Relaxed crystal structures

ScGe3N5 (P63/mmc), relaxed in r2SCAN:
{"group": "P6_3/mmc", "cell": {"a": 3.088, "c": 22.386}, "sites": [["Sc", "2a", 0, 0, 0], ["Ge", "2b", 0, 0, 0.25], ["Ge", "4f", "1/3", "2/3", 0.6165], ["N", "2c", "1/3", "2/3", 0.25], ["N", "4e", 0, 0, 0.1537], ["N", "4f", "1/3", "2/3", 0.0574]]}

ScGe3N5 (P21/m), relaxed in r2SCAN:
{"group": "P2_1/m", "cell": {"a": 8.025, "b": 3.122, "c": 9.854, "beta": 94.51}, "sites": [["Sc", "2e", 0.1625, 0.25, 0.0438], ["Ge", "2e", 0.4083, 0.75, 0.2653], ["Ge", "2e", 0.7127, 0.25, 0.4316], ["Ge", "2e", 0.0238, 0.75, 0.3116], ["N", "2e", 0.0379, 0.75, 0.1232], ["N", "2e", 0.3886, 0.25, 0.1627], ["N", "2e", 0.605, 0.75, 0.3751], ["N", "2e", 0.915, 0.25, 0.3547], ["N", "2e", 0.2398, 0.75, 0.3849]]}

ScGe3N5 (P3m1), relaxed in r2SCAN:
{"group": "P3m1", "cell": {"a": 3.071, "c": 12.62}, "sites": [["N", "1a", 0, 0, 0], ["Ge", "1b", "1/3", "2/3", 0.0476], ["N", "1b", "1/3", "2/3", 0.194], ["Sc", "1c", "2/3", "1/3", 0.2764], ["N", "1a", 0, 0, 0.4005], ["Ge", "1b", "1/3", "2/3", 0.4878], ["N", "1c", "2/3", "1/3", 0.5665], ["Ge", "1c", "2/3", "1/3", 0.7158], ["N", "1b", "1/3", "2/3", 0.7591]]}

ScGe3N5 (P21), relaxed in r2SCAN:
{"group": "P2_1", "cell": {"a": 8.732, "b": 5.241, "c": 5.37, "beta": 107.2}, "sites": [["Sc", "2a", 0.6171, 0.985, 0.1373], ["Ge", "2a", 0.0083, -0.0261, 0.3418], ["Ge", "2a", 0.3929, -0.0048, 0.5175], ["Ge", "2a", 0.1904, -0.0134, 0.924], ["N", "2a", -0.037, 0.3222, 0.3352], ["N", "2a", 0.437, 0.3388, 0.548], ["N", "2a", 0.8, 0.4122, 0.7363], ["N", "2a", 0.1707, 0.3276, 0.8677], ["N", "2a", 0.6133, 0.397, 0.1452]]}

ScGe3N5 (P21/m), relaxed in r2SCAN:
{"group": "P2_1/m", "cell": {"a": 7.998, "b": 3.11, "c": 35.513, "beta": 93.05}, "sites": [["Sc", "2e", 0.212, 0.25, 0.0909], ["Sc", "2e", 0.8415, 0.75, 0.0618], ["Sc", "2e", 0.5104, 0.25, 0.0403], ["Sc", "2e", 0.172, 0.75, 0.0147], ["Ge", "2e", 0.9786, 0.75, 0.172], ["Ge", "2e", 0.6691, 0.25, 0.1334], ["Ge", "2e", 0.3449, 0.75, 0.1599], ["Ge", "2e", 0.3669, 0.25, 0.2393], ["Ge", "2e", 0.6678, 0.75, 0.285], ["Ge", "2e", 0.9804, 0.25, 0.251], ["Ge", "2e", 0.5394, 0.75, 0.3682], ["Ge", "2e", 0.2398, 0.25, 0.3223], ["Ge", "2e", 0.9276, 0.75, 0.3559], ["Ge", "2e", 0.9146, 0.25, 0.4354], ["Ge", "2e", 0.2136, 0.75, 0.4816], ["Ge", "2e", 0.5257, 0.25, 0.4477], ["N", "2e", 0.7055, 0.25, 0.0845], ["N", "2e", 0.3396, 0.75, 0.0631], ["N", "2e", 0.0192, 0.25, 0.0415], ["N", "2e", 0.6713, 0.75, 0.0133], ["N", "2e", 1.0118, 0.25, 0.1999], ["N", "2e", 0.7562, 0.75, 0.1557], ["N", "2e", 0.4389, 0.25, 0.1416], ["N", "2e", 0.1332, 0.75, 0.1347], ["N", "2e", 0.3666, 0.75, 0.2113], ["N", "2e", 0.5586, 0.25, 0.2704], ["N", "2e", 0.8736, 0.75, 0.2641], ["N", "2e", 0.1956, 0.25, 0.2713], ["N", "2e", 0.5424, 0.25, 0.3961], ["N", "2e", 0.3479, 0.75, 0.3371], ["N", "2e", 0.0331, 0.25, 0.3427], ["N", "2e", 0.7114, 0.75, 0.3362], ["N", "2e", 0.9121, 0.75, 0.4075], ["N", "2e", 0.1053, 0.25, 0.4669], ["N", "2e", 0.42, 0.75, 0.4609], ["N", "2e", 0.7422, 0.25, 0.4672]]}

ScGe3N5 (P21/m), no spin, relaxed in r2SCAN:
{"group": "P2_1/m", "cell": {"a": 8.086, "b": 3.108, "c": 18.296, "beta": 103.7}, "sites": [["Sc", "2e", 0.0593, 0.25, 0.0758], ["Sc", "2e", 0.6683, 0.75, 0.0117], ["Ge", "2e", 0.9167, 0.75, 0.2395], ["Ge", "2e", 0.5757, 0.25, 0.1645], ["Ge", "2e", 0.2701, 0.75, 0.2135], ["Ge", "2e", 0.3584, 0.25, 0.3724], ["Ge", "2e", 0.6982, 0.75, 0.4609], ["Ge", "2e", 0.9859, 0.25, 0.3969], ["N", "2e", 0.5647, 0.25, 0.066], ["N", "2e", 0.1582, 0.75, 0.0155], ["N", "2e", 0.973, 0.25, 0.2948], ["N", "2e", 0.6819, 0.75, 0.2083], ["N", "2e", 0.3508, 0.25, 0.1775], ["N", "2e", 0.0388, 0.75, 0.1652], ["N", "2e", 0.3329, 0.75, 0.3163], ["N", "2e", 0.5773, 0.25, 0.4318], ["N", "2e", 0.8891, 0.75, 0.4221], ["N", "2e", 0.2166, 0.25, 0.4369]]}

ScGe3N5 (P21/m), relaxed in r2SCAN:
{"group": "P2_1/m", "cell": {"a": 7.626, "b": 3.118, "c": 10.222, "beta": 110}, "sites": [["Sc", "2e", 0.9055, 0.25, 0.09], ["Ge", "2e", 0.1706, 0.75, 0.4027], ["Ge", "2e", 0.3637, 0.25, 0.2257], ["Ge", "2e", 0.7406, 0.75, 0.3054], ["N", "2e", 0.1734, 0.25, 0.0595], ["N", "2e", 0.9486, 0.75, 0.2535], ["N", "2e", 0.6108, 0.25, 0.2258], ["N", "2e", 0.3555, 0.75, 0.3244], ["N", "2e", 0.1904, 0.25, 0.5039]]}

ScGe3N5 (Pnma), relaxed in r2SCAN:
{"group": "Pnma", "cell": {"a": 14.473, "b": 3.101, "c": 9.995}, "sites": [["Sc", "4c", 0.0919, 0.25, 0.0131], ["Ge", "4c", 0.1564, 0.75, 0.312], ["Ge", "4c", 0.97, 0.25, 0.2898], ["Ge", "4c", 0.2977, 0.75, 0.0791], ["N", "4c", 0.9622, 0.25, 0.1071], ["N", "4c", 0.1747, 0.75, 0.1282], ["N", "4c", 0.0303, 0.75, 0.3447], ["N", "4c", 0.204, 0.25, 0.3914], ["N", "4c", 0.354, 0.25, 0.1355]]}

ScGe3N5 (Pnma), relaxed in r2SCAN:
{"group": "Pnma", "cell": {"a": 14.223, "b": 3.129, "c": 10.152}, "sites": [["Sc", "4c", 0.0937, 0.25, 0.0252], ["Ge", "4c", 0.1351, 0.75, 0.317], ["Ge", "4c", 0.9438, 0.25, 0.2747], ["Ge", "4c", 0.2845, 0.75, 0.0609], ["N", "4c", 0.9527, 0.25, 0.0979], ["N", "4c", 0.171, 0.75, 0.1435], ["N", "4c", 0.2775, 0.25, 0.9561], ["N", "4c", 0.0661, 0.25, 0.3417], ["N", "4c", 0.8868, 0.75, 0.3325]]}

ScGe3N5 (I4/m), relaxed in r2SCAN:
{"group": "I4/m", "cell": {"a": 17.593, "c": 3.129}, "sites": [["Sc", "8h", 0.3214, 0.2146, 0], ["Ge", "8h", 0.4519, 0.2952, 0.5], ["Ge", "8h", 0.3198, 0.3916, 0], ["Ge", "8h", 0.4505, 0.1016, 0.5], ["N", "8h", 0.2508, 0.3173, 0], ["N", "8h", 0.4148, 0.1982, 0.5], ["N", "8h", 0.4119, 0.0563, 0], ["N", "8h", 0.4083, 0.3327, 0], ["N", "8h", 0.319, 0.448, 0.5]]}

ScGe3N5 (P21/m), relaxed in r2SCAN:
{"group": "P2_1/m", "cell": {"a": 7.494, "b": 3.112, "c": 10.467, "beta": 110.38}, "sites": [["Sc", "2e", 0.9256, 0.25, 0.101], ["Ge", "2e", 0.1973, 0.75, 0.3797], ["Ge", "2e", 0.3883, 0.25, 0.1943], ["Ge", "2e", 0.7712, 0.75, 0.3434], ["N", "2e", 0.1738, 0.25, 0.0459], ["N", "2e", 0.946, 0.75, 0.2575], ["N", "2e", 0.3064, 0.25, 0.3452], ["N", "2e", 0.5312, 0.75, 0.208], ["N", "2e", 0.7937, 0.25, 0.4435]]}

ScGe3N5 (P63/m), relaxed in r2SCAN:
{"group": "P6_3/m", "cell": {"a": 16.248, "c": 3.132}, "sites": [["Sc", "6h", 0.5804, 0.0876, 0.25], ["Ge", "6h", 0.5371, 0.252, 0.75], ["Ge", "6h", 0.3731, 0.0773, 0.25], ["Ge", "6h", 0.1807, 0.0224, 0.75], ["N", "6h", 0.4309, 1.0065, 0.25], ["N", "6h", 0.6191, 0.2037, 0.75], ["N", "6h", 0.4629, 0.2078, 0.25], ["N", "6h", 0.3048, 0.0541, 0.75], ["N", "6h", 0.1684, 0.1284, 0.75]]}

Sc2Ge3N6 (P21/m), no spin, relaxed in r2SCAN:
{"group": "P2_1/m", "cell": {"a": 7.972, "b": 3.131, "c": 21.585, "beta": 95.12}, "sites": [["Sc", "2e", 0.2256, 0.25, 0.1496], ["Sc", "2e", 0.8511, 0.75, 0.1021], ["Sc", "2e", 0.5163, 0.25, 0.0664], ["Sc", "2e", 0.1739, 0.75, 0.024], ["Ge", "2e", 0.0038, 0.75, 0.2832], ["Ge", "2e", 0.6885, 0.25, 0.2199], ["Ge", "2e", 0.3683, 0.75, 0.2633], ["Ge", "2e", 0.4025, 0.25, 0.394], ["Ge", "2e", 0.7111, 0.75, 0.4686], ["Ge", "2e", 0.0182, 0.25, 0.4131], ["N", "2e", 0.719, 0.25, 0.1393], ["N", "2e", 0.3492, 0.75, 0.104], ["N", "2e", 0.0252, 0.25, 0.0681], ["N", "2e", 0.6733, 0.75, 0.0219], ["N", "2e", 0.0419, 0.25, 0.3288], ["N", "2e", 0.778, 0.75, 0.2567], ["N", "2e", 0.4591, 0.25, 0.2333], ["N", "2e", 0.1521, 0.75, 0.2214], ["N", "2e", 0.3973, 0.75, 0.3481], ["N", "2e", 0.6004, 0.25, 0.4447], ["N", "2e", 0.914, 0.75, 0.4343], ["N", "2e", 0.2368, 0.25, 0.4471]]}

ScGe3N5 (Pbca), relaxed in r2SCAN:
{"group": "Pbca", "cell": {"a": 5.298, "b": 10.396, "c": 16.438}, "sites": [["Sc", "8c", 0.1339, 0.0356, 0.1912], ["Ge", "8c", 0.1556, 0.0816, 0.4041], ["Ge", "8c", 0.161, 0.1656, 0.999], ["Ge", "8c", 0.2105, 0.6773, 0.8051], ["N", "8c", 0.0853, 0.1023, 0.727], ["N", "8c", 0.1835, 0.678, 0.482], ["N", "8c", 0.1838, 0.5927, 0.0855], ["N", "8c", 0.1902, 0.0803, 0.8982], ["N", "8c", 0.2306, 0.6464, 0.3039]]}
